Relaxed structures from a DFT study of the etch step (*O)2HfF2 + HF(g) + H2O(g) → (*O)HfF3 + *OH + H2O(g) (HF breaking the Hf-O back bond, with H2O as the proton's relay; once the site has reacted with 1 HF; Hf in place of the reacting Si atom; the site also has a dative bond to *OH) on α-cristobalite SiO2(101) with 4.9 single silanols per nm²

They can include metastable forms, forms that only their symmetry keeps from distorting, and reference structures, such as a clean host or a free molecule. Many lattices were held, and may come from another functional. Learned potentials proposed many of the starting structures, and made any amorphous part.

A slab (3 F, 19 H, 1 Hf, 64 O and 31 Si atoms), relaxed in r2SCAN+rVV10 with the first 40 atoms held:
118
Lattice="12.8567 0 0 -2.0524 12.6918 0 0 0 25" pbc="T T F"
H 7.08 2.814 6
H 3.353 5.987 6
H -0.375 9.16 6
H 8.755 12.333 6
H 1.73 0.184 6.474
H 10.859 3.357 6.474
H 7.132 6.53 6.474
H 3.405 9.703 6.474
O 5.86 1.102 7.332
O 2.133 4.275 7.332
O 11.262 7.448 7.332
O 7.535 10.621 7.332
Si 6.589 2.542 7.355
Si 2.862 5.715 7.355
Si -0.866 8.888 7.355
Si 8.264 12.061 7.355
Si 2.254 0.295 7.843
O 9.267 0.518 7.774
Si 11.383 3.467 7.843
O 5.539 3.691 7.774
Si 7.656 6.64 7.843
O 1.812 6.864 7.774
Si 3.929 9.813 7.843
O 10.941 10.037 7.774
O 0 2.816 7.898
O 9.129 5.989 7.898
O 5.402 9.162 7.898
O 1.675 12.335 7.898
Si 5.232 0.017 8.345
O 2.383 1.84 8.29
Si 1.505 3.19 8.345
O 11.512 5.013 8.29
Si 10.634 6.363 8.345
O 7.785 8.186 8.29
Si 6.907 9.536 8.345
O 4.058 11.358 8.29
O 7.806 2.577 8.414
O 4.078 5.75 8.414
O 0.351 8.923 8.414
O 9.481 12.096 8.414
Si 1.648 8.063 8.846
Si 10.779 11.237 8.842
Si 9.108 1.716 8.858
O 10.408 2.674 8.866
Si 5.379 4.895 8.853
O 6.679 5.853 8.862
O 2.952 9.022 8.866
O -0.777 12.194 8.864
O 1.534 3.858 9.814
O 10.643 7.035 9.813
O 6.919 10.177 9.832
O 5.276 0.605 9.851
O 1.436 7.454 10.323
O 10.553 10.631 10.317
O 8.952 1.097 10.354
O 5.201 4.328 10.351
H 5.275 11.881 10.912
O 1.63 11.741 11.235
Si 4.504 0.448 11.276
O 0.071 2.253 11.252
Si 0.873 3.665 11.267
O 9.142 5.473 11.265
Si 9.982 6.851 11.273
O 5.467 8.563 11.335
Si 6.308 9.933 11.301
O 3.5 1.712 11.473
O -0.132 4.879 11.594
O 9.006 8.091 11.616
O 5.332 11.233 11.632
Si 1.957 7.704 11.835
Si 11.096 10.873 11.82
Si 9.445 1.444 11.875
Si 5.701 4.53 11.882
O 9.638 3.037 12.036
O 3.416 7.05 12.035
O -0.327 10.182 12.026
O 7.173 3.903 12.094
O 2.103 9.282 12.131
O -1.588 12.46 12.092
O 10.921 0.77 12.178
Si 12.502 1.133 12.327
Si 8.711 4.333 12.337
O 5.803 6.096 12.277
Si 1.202 10.612 12.323
O 2.022 3.664 12.406
O 11.158 6.84 12.381
Si 4.937 7.451 12.411
O 7.443 9.998 12.436
O 5.561 0.46 12.47
Si 3.35 2.776 12.694
Si -0.372 6.002 12.745
O 4.644 3.735 12.815
O 0.91 6.982 12.836
Si 8.802 9.177 12.808
O 10.034 10.219 12.84
O 8.46 0.804 12.945
Hf 4.889 12.418 13.661
H 8.654 12.539 13.676
O 1.348 11.17 13.837
O -0.117 1.649 13.857
O 8.893 4.856 13.855
O 5.145 8.022 13.908
F 4.088 10.628 14.023
O 3.005 2.032 14.101
H 4.769 8.898 14.104
H 0.808 1.664 14.152
H 9.785 5.057 14.168
O -0.726 5.308 14.172
O 8.68 8.522 14.274
H 2.182 10.914 14.256
H 3.673 1.45 14.483
H -0.121 4.654 14.533
H 7.866 8.055 14.49
O 8.622 12.192 14.601
H 7.488 11.877 14.806
F 6.404 11.548 14.886
H 11.008 0.217 15.158
F 6.263 0.687 15.165

A slab (3 F, 19 H, 1 Hf, 64 O and 31 Si atoms), relaxed in r2SCAN+rVV10 with the first 40 atoms held:
118
Lattice="12.8567 0 0 -2.0524 12.6918 0 0 0 25" pbc="T T F"
H 7.08 2.814 6
H 3.353 5.987 6
H -0.375 9.16 6
H 8.755 12.333 6
H 1.73 0.184 6.474
H 10.859 3.357 6.474
H 7.132 6.53 6.474
H 3.405 9.703 6.474
O 5.86 1.102 7.332
O 2.133 4.275 7.332
O 11.262 7.448 7.332
O 7.535 10.621 7.332
Si 6.589 2.542 7.355
Si 2.862 5.715 7.355
Si -0.866 8.888 7.355
Si 8.264 12.061 7.355
Si 2.254 0.295 7.843
O 9.267 0.518 7.774
Si 11.383 3.467 7.843
O 5.539 3.691 7.774
Si 7.656 6.64 7.843
O 1.812 6.864 7.774
Si 3.929 9.813 7.843
O 10.941 10.037 7.774
O 0 2.816 7.898
O 9.129 5.989 7.898
O 5.402 9.162 7.898
O 1.675 12.335 7.898
Si 5.232 0.017 8.345
O 2.383 1.84 8.29
Si 1.505 3.19 8.345
O 11.512 5.013 8.29
Si 10.634 6.363 8.345
O 7.785 8.186 8.29
Si 6.907 9.536 8.345
O 4.058 11.358 8.29
O 7.806 2.577 8.414
O 4.078 5.75 8.414
O 0.351 8.923 8.414
O 9.481 12.096 8.414
Si 1.647 8.063 8.847
Si 10.776 11.235 8.844
Si 9.1 1.715 8.854
O 10.409 2.665 8.871
Si 5.378 4.893 8.858
O 6.681 5.85 8.863
O 2.954 9.022 8.868
O -0.776 12.189 8.866
O 5.293 0.616 9.842
O 1.571 3.876 9.805
O 10.667 7.03 9.814
O 6.921 10.19 9.824
O 1.441 7.457 10.326
O 10.529 10.628 10.316
O 8.894 1.116 10.358
O 5.209 4.329 10.363
H 4.921 11.493 11.061
O 9.317 5.341 11.25
Si 4.651 0.389 11.32
O 0.367 2.127 11.27
Si 1.015 3.605 11.29
Si 10.081 6.763 11.293
O 5.652 8.417 11.281
Si 6.424 9.828 11.308
O 1.833 11.649 11.269
O 3.606 1.592 11.624
O -0.068 4.73 11.684
O 9.057 7.933 11.714
O 11.091 0.753 11.824
Si 9.605 1.367 11.79
Si 2.032 7.642 11.821
O -0.222 10.089 11.813
Si -1.676 10.775 11.789
O 5.377 11.029 11.777
Si 5.78 4.474 11.878
O 3.508 6.998 11.918
O 7.264 3.853 11.995
O 9.688 2.925 12.151
O 2.182 9.202 12.203
O -1.473 12.337 12.153
Si 12.615 1.022 12.272
Si 8.787 4.26 12.334
O 5.872 6.019 12.343
Si 1.255 10.531 12.297
O 5.821 0.38 12.409
O 2.205 3.682 12.381
O 11.287 6.77 12.365
Si 5.011 7.381 12.37
O 7.599 9.94 12.38
Si 3.464 2.738 12.763
Si -0.27 5.915 12.778
O 1.04 6.861 12.833
Si 8.907 9.095 12.843
O 10.211 10.042 12.843
O 4.8 3.636 12.852
O 8.822 0.543 12.997
H 9.588 0.19 13.632
Hf 4.978 12.203 13.745
O -0.177 1.553 13.821
O 8.886 4.829 13.842
O 1.183 11.101 13.81
O 5.13 8.02 13.852
H 4.656 8.84 14.059
H 0.719 1.609 14.186
O 3.057 2.101 14.205
H 9.756 5.04 14.202
O -0.64 5.308 14.24
F 3.805 10.683 14.174
O 8.721 8.534 14.341
H 2.003 10.94 14.302
O 8.617 12.359 14.449
H 3.702 1.538 14.647
H 7.851 8.202 14.584
H -0.01 4.725 14.67
F 6.368 11.183 14.693
H 11.32 0.272 14.831
H 8.187 11.82 15.126
F 6.535 0.7 15.151

A slab (3 F, 19 H, 1 Hf, 64 O and 31 Si atoms), relaxed in r2SCAN+rVV10 with the first 40 atoms held:
118
Lattice="12.8567 0 0 -2.0524 12.6918 0 0 0 25" pbc="T T F"
H 7.08 2.814 6
H 3.353 5.987 6
H -0.375 9.16 6
H 8.755 12.333 6
H 1.73 0.184 6.474
H 10.859 3.357 6.474
H 7.132 6.53 6.474
H 3.405 9.703 6.474
O 5.86 1.102 7.332
O 2.133 4.275 7.332
O 11.262 7.448 7.332
O 7.535 10.621 7.332
Si 6.589 2.542 7.355
Si 2.862 5.715 7.355
Si -0.866 8.888 7.355
Si 8.264 12.061 7.355
Si 2.254 0.295 7.843
O 9.267 0.518 7.774
Si 11.383 3.467 7.843
O 5.539 3.691 7.774
Si 7.656 6.64 7.843
O 1.812 6.864 7.774
Si 3.929 9.813 7.843
O 10.941 10.037 7.774
O 0 2.816 7.898
O 9.129 5.989 7.898
O 5.402 9.162 7.898
O 1.675 12.335 7.898
Si 5.232 0.017 8.345
O 2.383 1.84 8.29
Si 1.505 3.19 8.345
O 11.512 5.013 8.29
Si 10.634 6.363 8.345
O 7.785 8.186 8.29
Si 6.907 9.536 8.345
O 4.058 11.358 8.29
O 7.806 2.577 8.414
O 4.078 5.75 8.414
O 0.351 8.923 8.414
O 9.481 12.096 8.414
Si 1.648 8.064 8.847
Si 10.778 11.235 8.846
Si 9.099 1.716 8.852
O 10.409 2.662 8.869
Si 5.379 4.894 8.855
O 6.679 5.852 8.862
O 2.953 9.023 8.866
O -0.777 12.192 8.864
O 5.292 0.61 9.845
O 1.556 3.852 9.817
O 10.683 7.041 9.808
O 6.93 10.19 9.824
O 1.447 7.459 10.327
O 10.544 10.636 10.324
O 8.88 1.118 10.356
O 5.209 4.328 10.355
H 5.022 11.688 11.005
O 9.196 5.479 11.249
Si 4.601 0.428 11.309
O 0.202 2.217 11.309
Si 0.959 3.646 11.297
Si 10.052 6.845 11.277
O 5.538 8.533 11.305
Si 6.387 9.9 11.308
O 1.724 11.721 11.259
O 3.595 1.675 11.569
O -0.068 4.837 11.644
O 9.092 8.083 11.642
O 5.437 11.196 11.729
Si 9.533 1.469 11.794
Si 2.008 7.692 11.828
Si -1.716 10.846 11.814
Si 5.76 4.52 11.871
O -0.275 10.147 11.933
O 10.975 0.757 11.958
O 9.719 3.052 11.991
O 7.238 3.89 12.031
O 3.473 7.037 11.985
O -1.522 12.425 12.113
O 2.155 9.265 12.151
Si 12.519 1.071 12.3
Si 8.767 4.332 12.306
O 5.865 6.084 12.272
Si 1.233 10.588 12.315
O 5.74 0.398 12.424
O 2.132 3.676 12.409
O 11.231 6.807 12.377
Si 4.989 7.434 12.385
O 7.526 9.956 12.421
Si 3.439 2.778 12.75
O 4.744 3.726 12.843
Si -0.299 5.983 12.77
O 0.988 6.958 12.846
Si 8.876 9.161 12.837
O 10.119 10.192 12.876
O 8.621 0.896 13.04
Hf 4.961 12.274 13.733
O 8.921 4.821 13.836
O 1.279 11.143 13.835
H 9.281 0.928 13.902
O 12.598 1.549 13.868
O 5.169 8.017 13.882
H 4.741 8.862 14.098
F 3.967 10.614 14.112
O 3.092 2.092 14.182
H 9.8 5.028 14.177
O -0.651 5.337 14.219
H 0.627 1.566 14.259
O 8.738 8.502 14.298
H 2.101 10.928 14.299
H 3.775 1.559 14.604
H 7.874 8.166 14.557
H 0.038 4.876 14.702
F 6.504 11.473 14.662
H 11.062 1.026 14.785
O 10.124 0.874 15.014
F 6.343 0.644 15.169
H 7.952 12.627 15.238

A slab (3 F, 19 H, 1 Hf, 64 O and 31 Si atoms), relaxed in r2SCAN+rVV10 with the first 40 atoms held:
118
Lattice="12.8567 0 0 -2.0524 12.6918 0 0 0 25" pbc="T T F"
H 7.08 2.814 6
H 3.353 5.987 6
H -0.375 9.16 6
H 8.755 12.333 6
H 1.73 0.184 6.474
H 10.859 3.357 6.474
H 7.132 6.53 6.474
H 3.405 9.703 6.474
O 5.86 1.102 7.332
O 2.133 4.275 7.332
O 11.262 7.448 7.332
O 7.535 10.621 7.332
Si 6.589 2.542 7.355
Si 2.862 5.715 7.355
Si -0.866 8.888 7.355
Si 8.264 12.061 7.355
Si 2.254 0.295 7.843
O 9.267 0.518 7.774
Si 11.383 3.467 7.843
O 5.539 3.691 7.774
Si 7.656 6.64 7.843
O 1.812 6.864 7.774
Si 3.929 9.813 7.843
O 10.941 10.037 7.774
O 0 2.816 7.898
O 9.129 5.989 7.898
O 5.402 9.162 7.898
O 1.675 12.335 7.898
Si 5.232 0.017 8.345
O 2.383 1.84 8.29
Si 1.505 3.19 8.345
O 11.512 5.013 8.29
Si 10.634 6.363 8.345
O 7.785 8.186 8.29
Si 6.907 9.536 8.345
O 4.058 11.358 8.29
O 7.806 2.577 8.414
O 4.078 5.75 8.414
O 0.351 8.923 8.414
O 9.481 12.096 8.414
Si 9.106 1.722 8.839
Si 5.377 4.889 8.849
Si 1.652 8.058 8.841
Si 10.78 11.237 8.845
O 10.41 2.675 8.864
O 6.677 5.851 8.865
O 2.948 9.025 8.869
O -0.776 12.193 8.866
O 5.286 0.659 9.827
O 1.558 3.849 9.82
O 10.675 7.022 9.817
O 6.832 10.164 9.853
O 8.931 1.114 10.321
O 5.191 4.266 10.324
O 1.481 7.393 10.303
O 10.58 10.631 10.329
O 1.663 11.721 11.1
Si 4.548 0.436 11.243
O 9.248 5.378 11.246
O 0.244 2.186 11.315
Si 0.973 3.629 11.303
Si 10.041 6.783 11.281
O 5.494 8.502 11.387
Si 6.296 9.898 11.363
O 3.526 1.665 11.513
O 9.048 7.996 11.645
O -0.059 4.816 11.658
Si 9.55 1.386 11.786
Si 5.767 4.437 11.828
Si 2.025 7.642 11.803
Si -1.73 10.827 11.835
O 11.017 0.721 11.946
O 5.275 11.071 11.943
O 7.245 3.809 11.971
O 2.164 9.245 12.011
O -0.278 10.126 12.021
H 5.745 11.946 12.017
O 9.709 2.957 12.108
O 3.471 6.995 12.076
Si 1.259 10.564 12.134
O 5.884 6.004 12.188
O -1.507 12.392 12.168
Si 12.541 1.059 12.321
Si 8.759 4.254 12.311
O 2.142 3.677 12.422
O 11.221 6.784 12.385
Si 5.019 7.339 12.424
O 7.538 9.957 12.383
O 5.559 0.343 12.48
Si 3.428 2.737 12.735
O 8.532 0.611 12.783
O 4.761 3.647 12.819
Si -0.302 5.969 12.773
O 0.964 6.981 12.828
Si 8.846 9.112 12.809
O 10.115 10.119 12.865
O 1.65 11.228 13.612
H 8.939 0.522 13.685
O 8.833 4.817 13.825
O -0.228 1.562 13.877
Hf 3.985 11.803 13.944
O 5.308 7.774 13.951
O 3.086 2.015 14.149
H 0.665 1.613 14.245
H 9.699 4.977 14.217
O -0.622 5.335 14.233
H 4.802 8.534 14.288
O 8.687 8.477 14.282
F 3.788 9.906 14.379
H 1.412 10.697 14.382
H 7.863 8.011 14.47
H 3.753 1.456 14.574
H 0.023 4.744 14.63
H 10.975 0.937 14.844
F 5.659 11.953 14.859
O 10.029 0.792 14.999
F 5.098 0.097 15.302
H 9.946 -0.001 15.538

A slab (3 F, 19 H, 1 Hf, 64 O and 31 Si atoms), relaxed in r2SCAN+rVV10 with the first 40 atoms held:
118
Lattice="12.8567 0 0 -2.0524 12.6918 0 0 0 25" pbc="T T F"
H 7.08 2.814 6
H 3.353 5.987 6
H -0.375 9.16 6
H 8.755 12.333 6
H 1.73 0.184 6.474
H 10.859 3.357 6.474
H 7.132 6.53 6.474
H 3.405 9.703 6.474
O 5.86 1.102 7.332
O 2.133 4.275 7.332
O 11.262 7.448 7.332
O 7.535 10.621 7.332
Si 6.589 2.542 7.355
Si 2.862 5.715 7.355
Si -0.866 8.888 7.355
Si 8.264 12.061 7.355
Si 2.254 0.295 7.843
O 9.267 0.518 7.774
Si 11.383 3.467 7.843
O 5.539 3.691 7.774
Si 7.656 6.64 7.843
O 1.812 6.864 7.774
Si 3.929 9.813 7.843
O 10.941 10.037 7.774
O 0 2.816 7.898
O 9.129 5.989 7.898
O 5.402 9.162 7.898
O 1.675 12.335 7.898
Si 5.232 0.017 8.345
O 2.383 1.84 8.29
Si 1.505 3.19 8.345
O 11.512 5.013 8.29
Si 10.634 6.363 8.345
O 7.785 8.186 8.29
Si 6.907 9.536 8.345
O 4.058 11.358 8.29
O 7.806 2.577 8.414
O 4.078 5.75 8.414
O 0.351 8.923 8.414
O 9.481 12.096 8.414
Si 1.648 8.062 8.849
Si 10.779 11.238 8.844
Si 9.109 1.716 8.861
O 10.407 2.674 8.864
Si 5.378 4.895 8.853
O 6.678 5.854 8.861
O 2.953 9.02 8.865
O -0.775 12.191 8.865
O 1.55 3.879 9.8
O 10.655 7.033 9.814
O 6.912 10.183 9.825
O 5.269 0.593 9.856
O 1.43 7.453 10.325
O 10.542 10.659 10.335
O 8.967 1.097 10.36
O 5.197 4.331 10.351
H 5.301 11.921 10.915
O 0.084 2.248 11.188
Si 0.875 3.666 11.242
Si 4.504 0.445 11.289
O 9.114 5.5 11.261
Si 9.995 6.849 11.272
O 5.424 8.578 11.313
Si 6.274 9.94 11.281
O 1.611 11.745 11.259
O 3.504 1.715 11.478
O -0.148 4.866 11.567
O 9.046 8.116 11.606
O 5.319 11.25 11.614
Si 1.929 7.7 11.847
Si 11.076 10.914 11.838
Si 9.444 1.468 11.885
Si 5.686 4.547 11.884
O 9.618 3.065 12.019
O 7.158 3.93 12.108
O 3.393 7.062 12.057
O 2.053 9.278 12.146
O -0.365 10.203 12.066
O -1.61 12.49 12.144
O 10.929 0.838 12.222
Si 12.513 1.194 12.333
Si 8.697 4.357 12.339
O 5.784 6.118 12.265
Si 1.176 10.62 12.35
O 2.018 3.673 12.384
O 11.156 6.824 12.39
Si 4.915 7.47 12.408
O 7.419 9.982 12.406
O 5.561 0.459 12.482
Si 3.342 2.787 12.691
Si -0.382 5.962 12.743
O 4.63 3.753 12.817
O 0.889 6.957 12.838
Si 8.776 9.182 12.784
O 8.46 0.815 12.947
O 9.981 10.282 12.87
Hf 4.899 12.41 13.67
H 10.681 0.007 13.815
O -0.05 1.802 13.809
O 8.898 4.885 13.852
O 5.155 8.057 13.894
O 1.317 11.175 13.863
F 4.035 10.637 13.995
H 0.87 1.76 14.121
O 2.982 2.054 14.099
O -0.731 5.227 14.148
H 4.763 8.925 14.097
H 9.798 5.035 14.171
O 8.658 8.58 14.273
H 2.165 10.946 14.273
H 9.23 11.351 14.305
H -0.263 4.416 14.374
H 3.634 1.46 14.488
H 7.828 8.158 14.524
O 8.642 12.081 14.585
H 7.557 11.719 14.702
F 6.408 11.427 14.766
F 6.306 0.67 15.187

A slab (3 F, 19 H, 1 Hf, 64 O and 31 Si atoms), relaxed in r2SCAN+rVV10 with the first 40 atoms held:
118
Lattice="12.8567 0 0 -2.0524 12.6918 0 0 0 25" pbc="T T F"
H 7.08 2.814 6
H 3.353 5.987 6
H -0.375 9.16 6
H 8.755 12.333 6
H 1.73 0.184 6.474
H 10.859 3.357 6.474
H 7.132 6.53 6.474
H 3.405 9.703 6.474
O 5.86 1.102 7.332
O 2.133 4.275 7.332
O 11.262 7.448 7.332
O 7.535 10.621 7.332
Si 6.589 2.542 7.355
Si 2.862 5.715 7.355
Si -0.866 8.888 7.355
Si 8.264 12.061 7.355
Si 2.254 0.295 7.843
O 9.267 0.518 7.774
Si 11.383 3.467 7.843
O 5.539 3.691 7.774
Si 7.656 6.64 7.843
O 1.812 6.864 7.774
Si 3.929 9.813 7.843
O 10.941 10.037 7.774
O 0 2.816 7.898
O 9.129 5.989 7.898
O 5.402 9.162 7.898
O 1.675 12.335 7.898
Si 5.232 0.017 8.345
O 2.383 1.84 8.29
Si 1.505 3.19 8.345
O 11.512 5.013 8.29
Si 10.634 6.363 8.345
O 7.785 8.186 8.29
Si 6.907 9.536 8.345
O 4.058 11.358 8.29
O 7.806 2.577 8.414
O 4.078 5.75 8.414
O 0.351 8.923 8.414
O 9.481 12.096 8.414
Si 9.095 1.716 8.848
Si 5.38 4.894 8.85
Si 1.65 8.063 8.847
O 10.409 2.66 8.866
O 6.679 5.855 8.86
O 2.953 9.021 8.864
Si 10.779 11.238 8.853
O -0.777 12.194 8.866
O 1.557 3.826 9.828
O 10.696 7.034 9.814
O 6.951 10.189 9.82
O 5.275 0.597 9.854
O 8.811 1.106 10.32
O 5.208 4.329 10.345
O 1.458 7.448 10.327
O 10.575 10.676 10.36
H 5.408 11.962 10.926
O 9.207 5.462 11.249
Si 4.565 0.465 11.316
Si 0.972 3.664 11.316
Si 10.06 6.825 11.279
O 5.452 8.606 11.298
Si 6.327 9.952 11.281
O 1.628 11.791 11.3
O 0.166 2.266 11.401
O 3.602 1.756 11.536
O -0.052 4.88 11.605
O 9.107 8.082 11.628
O 5.408 11.281 11.618
O 10.919 0.697 11.766
Si 9.459 1.419 11.787
Si 2.001 7.729 11.827
Si 5.763 4.558 11.853
Si -1.753 10.905 11.872
O 9.706 3.013 11.97
O 7.231 3.909 12.021
O 3.456 7.072 12.046
O 2.122 9.311 12.088
O -0.322 10.217 12.092
O 5.877 6.137 12.201
Si 12.379 1.11 12.3
Si 8.771 4.297 12.291
O -1.627 12.468 12.258
O 2.135 3.711 12.431
O 11.217 6.78 12.407
Si 4.987 7.471 12.381
O 7.466 9.947 12.411
Si 1.225 10.633 12.361
O 5.655 0.433 12.481
Si 3.459 2.821 12.758
O 4.74 3.806 12.842
Si -0.274 5.991 12.756
Si 8.812 9.143 12.805
O 8.542 0.846 12.944
O 0.962 7.024 12.856
O 10.021 10.238 12.904
Hf 5.014 12.42 13.672
O 8.927 4.794 13.824
O 12.235 1.535 13.882
O 5.244 8.032 13.876
O 1.405 11.107 13.895
F 4.216 10.616 14.015
H 12.32 2.458 14.146
H 4.876 8.911 14.082
O 3.196 2.119 14.187
H 9.798 5.037 14.155
O -0.498 5.211 14.175
O 8.668 8.51 14.279
H 2.276 10.904 14.267
H 9.397 11.379 14.258
H 7.806 8.146 14.517
H 11.283 0.221 14.632
H 3.913 1.613 14.585
F 6.614 11.563 14.761
H 7.777 11.833 14.773
O 8.916 12.001 14.846
H 0.052 5.476 14.917
F 6.387 0.674 15.185

A slab (3 F, 19 H, 1 Hf, 64 O and 31 Si atoms), relaxed in r2SCAN+rVV10 with the first 40 atoms held:
118
Lattice="12.8567 0 0 -2.0524 12.6918 0 0 0 25" pbc="T T F"
H 7.08 2.814 6
H 3.353 5.987 6
H -0.375 9.16 6
H 8.755 12.333 6
H 1.73 0.184 6.474
H 10.859 3.357 6.474
H 7.132 6.53 6.474
H 3.405 9.703 6.474
O 5.86 1.102 7.332
O 2.133 4.275 7.332
O 11.262 7.448 7.332
O 7.535 10.621 7.332
Si 6.589 2.542 7.355
Si 2.862 5.715 7.355
Si -0.866 8.888 7.355
Si 8.264 12.061 7.355
Si 2.254 0.295 7.843
O 9.267 0.518 7.774
Si 11.383 3.467 7.843
O 5.539 3.691 7.774
Si 7.656 6.64 7.843
O 1.812 6.864 7.774
Si 3.929 9.813 7.843
O 10.941 10.037 7.774
O 0 2.816 7.898
O 9.129 5.989 7.898
O 5.402 9.162 7.898
O 1.675 12.335 7.898
Si 5.232 0.017 8.345
O 2.383 1.84 8.29
Si 1.505 3.19 8.345
O 11.512 5.013 8.29
Si 10.634 6.363 8.345
O 7.785 8.186 8.29
Si 6.907 9.536 8.345
O 4.058 11.358 8.29
O 7.806 2.577 8.414
O 4.078 5.75 8.414
O 0.351 8.923 8.414
O 9.481 12.096 8.414
Si 1.65 8.063 8.847
Si 10.779 11.237 8.845
Si 9.101 1.716 8.851
O 10.41 2.664 8.865
Si 5.38 4.894 8.853
O 6.678 5.855 8.86
O 2.953 9.021 8.864
O -0.778 12.194 8.865
O 1.536 3.843 9.822
O 10.676 7.042 9.809
O 6.939 10.186 9.823
O 5.272 0.601 9.854
O 8.875 1.098 10.333
O 1.454 7.456 10.328
O 10.567 10.64 10.334
O 5.214 4.331 10.353
H 5.44 12 10.92
Si 4.535 0.471 11.302
Si 0.924 3.699 11.303
O 9.148 5.519 11.265
Si 10.023 6.868 11.27
O 5.43 8.628 11.324
Si 6.307 9.972 11.286
O 1.602 11.794 11.274
O 0.122 2.296 11.373
O 3.563 1.761 11.503
O -0.076 4.925 11.605
O 9.084 8.142 11.597
O 5.393 11.312 11.604
Si 9.448 1.468 11.823
Si 1.981 7.739 11.833
Si -1.751 10.909 11.832
O 9.677 3.065 11.944
Si 5.736 4.566 11.873
O 10.906 0.756 11.963
O 7.206 3.942 12.087
O 3.433 7.083 12.061
O 2.113 9.323 12.095
O -0.333 10.205 12.083
O -1.58 12.489 12.113
O 5.838 6.146 12.219
Si 12.429 1.121 12.312
Si 8.753 4.343 12.314
Si 1.21 10.641 12.346
O 2.091 3.728 12.419
O 11.185 6.847 12.388
Si 4.961 7.488 12.402
O 7.445 9.985 12.418
O 5.595 0.448 12.493
Si 3.407 2.825 12.723
O 4.696 3.795 12.839
Si -0.327 6.04 12.758
Si 8.805 9.191 12.789
O 8.465 0.917 12.936
O 0.936 7.041 12.854
O 10.005 10.302 12.88
Hf 4.978 12.445 13.664
O 8.97 4.828 13.841
O 12.455 1.506 13.912
O 5.218 8.041 13.898
O 1.382 11.155 13.872
F 4.211 10.627 13.998
O 3.074 2.09 14.134
H 4.865 8.927 14.1
H 9.871 4.966 14.161
O -0.657 5.353 14.194
H 9.369 11.392 14.228
H 0.474 1.609 14.309
O 8.701 8.558 14.265
H 2.234 10.928 14.271
H 3.743 1.5 14.501
H 7.871 8.136 14.515
H 11.301 0.213 14.642
H 0.069 4.997 14.711
F 6.602 11.616 14.75
H 7.752 11.865 14.767
O 8.908 12.005 14.843
F 6.341 0.657 15.196

A slab (3 F, 17 H, 1 Hf, 63 O and 31 Si atoms), relaxed in r2SCAN+rVV10 with the first 40 atoms held:
115
Lattice="12.8567 0 0 -2.0524 12.6918 0 0 0 25" pbc="T T F"
H 7.08 2.814 6
H 3.353 5.987 6
H -0.375 9.16 6
H 8.755 12.333 6
H 1.73 0.184 6.474
H 10.859 3.357 6.474
H 7.132 6.53 6.474
H 3.405 9.703 6.474
O 5.86 1.102 7.332
O 2.133 4.275 7.332
O 11.262 7.448 7.332
O 7.535 10.621 7.332
Si 6.589 2.542 7.355
Si 2.862 5.715 7.355
Si -0.866 8.888 7.355
Si 8.264 12.061 7.355
Si 2.254 0.294 7.843
O 9.266 0.518 7.774
Si 11.383 3.467 7.843
O 5.539 3.691 7.774
Si 7.656 6.64 7.843
O 1.812 6.864 7.774
Si 3.929 9.813 7.843
O 10.942 10.037 7.774
O 0 2.816 7.898
O 9.129 5.989 7.898
O 5.402 9.162 7.898
O 1.675 12.335 7.898
Si 5.232 0.017 8.345
O 2.383 1.84 8.29
Si 1.505 3.19 8.345
O 11.512 5.013 8.29
Si 10.634 6.363 8.345
O 7.785 8.186 8.29
Si 6.907 9.536 8.345
O 4.058 11.358 8.29
O 7.806 2.577 8.414
O 4.078 5.75 8.414
O 0.351 8.923 8.414
O 9.48 12.096 8.414
Si 5.383 4.898 8.843
Si 1.65 8.066 8.847
Si 10.776 11.24 8.847
Si 9.102 1.716 8.85
O 10.409 2.67 8.866
O 6.684 5.85 8.865
O 2.952 9.019 8.869
O -0.775 12.192 8.867
O 5.296 0.613 9.845
O 10.65 7.014 9.823
O 6.922 10.17 9.826
O 1.546 3.79 9.854
O 8.884 1.132 10.336
O 5.202 4.328 10.34
O 1.424 7.479 10.335
O 10.555 10.669 10.341
O 1.608 11.678 11.124
Si 4.498 0.388 11.221
O 5.506 8.452 11.214
O 0.079 2.153 11.293
Si 0.889 3.553 11.306
O 9.231 5.369 11.277
Si 10.004 6.791 11.284
Si 6.23 9.911 11.268
O 3.467 1.651 11.378
O -0.095 4.782 11.643
O 8.993 7.993 11.638
O 5.095 10.994 11.624
Si 9.394 1.363 11.851
Si 5.714 4.513 11.863
Si 1.945 7.678 11.853
Si 11.023 10.852 11.873
O 10.846 0.658 12.014
O 3.413 7.054 12.038
H 5.362 11.833 12.039
O 7.181 3.885 12.08
O -0.377 10.169 12.082
O 9.588 2.931 12.195
O 2.043 9.258 12.221
Si 1.161 10.597 12.225
Si 12.363 1.075 12.348
O 5.782 6.057 12.316
O -1.663 12.413 12.281
Si 8.719 4.288 12.372
O 11.196 6.791 12.379
Si 4.954 7.444 12.354
O 7.401 9.937 12.384
O 5.389 0.377 12.547
O 2.023 3.502 12.484
Si 3.409 2.683 12.617
O 8.363 0.611 12.849
O 4.66 3.674 12.761
Si -0.356 5.926 12.764
O 0.919 6.921 12.847
Si 8.724 9.11 12.792
O 9.99 10.121 12.86
H 7.818 1.101 13.481
O 1.379 11.374 13.69
O 12.519 1.788 13.818
O 5.181 8.067 13.837
O 8.847 4.864 13.877
O 3.475 1.767 14.012
H 4.847 8.952 14.035
H 9.714 5.144 14.194
O -0.695 5.227 14.194
H -0.343 4.343 14.338
O 8.574 8.454 14.259
H 0.884 11.038 14.449
Hf 5.099 0.085 14.492
H 12.026 1.391 14.542
H 7.718 8.066 14.473
H 2.731 1.74 14.625
F 4.009 11.14 14.765
F 6.5 1.312 14.983
F 3.825 0.03 15.963
